Relaxed crystal structures

PtTiO4 (Cmmm), relaxed in r2SCAN+U:
{"group": "Cmmm", "cell": {"a": 6.483, "b": 6.43, "c": 3.077}, "sites": [["Ti", "2a", 0, 0, 0], ["Pt", "2c", 0.5, 0, 0.5], ["O", "4g", 0.3038, 0, 0], ["O", "4j", 0, 0.1902, 0.5]]}

PtHfTiO6 (P312), relaxed in r2SCAN+U:
{"group": "P312", "cell": {"a": 5.029, "c": 4.615}, "sites": [["Hf", "1a", 0, 0, 0], ["Ti", "1d", "1/3", "2/3", 0.5], ["Pt", "1f", "2/3", "1/3", 0.5], ["O", "6l", 0.3356, -0.0078, 0.2628]]}

Pt2HfO6 (P-31m), relaxed in r2SCAN+U:
{"group": "P-31m", "cell": {"a": 5.187, "c": 4.394}, "sites": [["Pt", "2c", "1/3", "2/3", 0], ["Hf", "1b", 0, 0, 0.5], ["O", "6k", 0.3394, 0, 0.2385]]}

PtTiO4 (I41md), relaxed in r2SCAN+U:
{"group": "I4_1md", "cell": {"a": 6.491, "c": 6.107}, "sites": [["Ti", "4a", 0, 0, 0], ["Pt", "4a", 0, 0, 0.5069], ["O", "8b", 0, 0.3051, 0.0111], ["O", "8b", 0, 0.3067, 0.4969]]}

Pt2TiO6 (C2/m), relaxed in r2SCAN+U:
{"group": "C2/m", "cell": {"a": 14.477, "b": 3.09, "c": 4.518, "beta": 93.68}, "sites": [["Ti", "2a", 0, 0, 0], ["Pt", "4i", 0.6599, 0, 0.5343], ["O", "4i", 0.0966, 0, 0.328], ["O", "4i", 0.2319, 0, 0.7276], ["O", "4i", 0.5601, 0, 0.822]]}

Pt2TiO6 (P321), relaxed in r2SCAN+U:
{"group": "P321", "cell": {"a": 8.623, "c": 4.42}, "sites": [["Ti", "1a", 0, 0, 0], ["Ti", "2d", "1/3", "2/3", 0.5085], ["Pt", "3e", 0.3471, 0, 0], ["Pt", "3f", 0.6802, 0, 0.5], ["O", "6g", 0.1179, 0.9019, 0.7597], ["O", "6g", 0.4236, 0.5425, 0.7564], ["O", "6g", 0.2333, 0.7822, 0.2675]]}

Ba2PtTiO6 (Fm-3m), relaxed in r2SCAN+U:
{"group": "Fm-3m", "cell": {"a": 8.022}, "sites": [["Ba", "8c", 0.25, 0.25, 0.25], ["Ti", "4a", 0, 0, 0], ["Pt", "4b", 0.5, 0.5, 0.5], ["O", "24e", 0.2465, 0, 0]]}
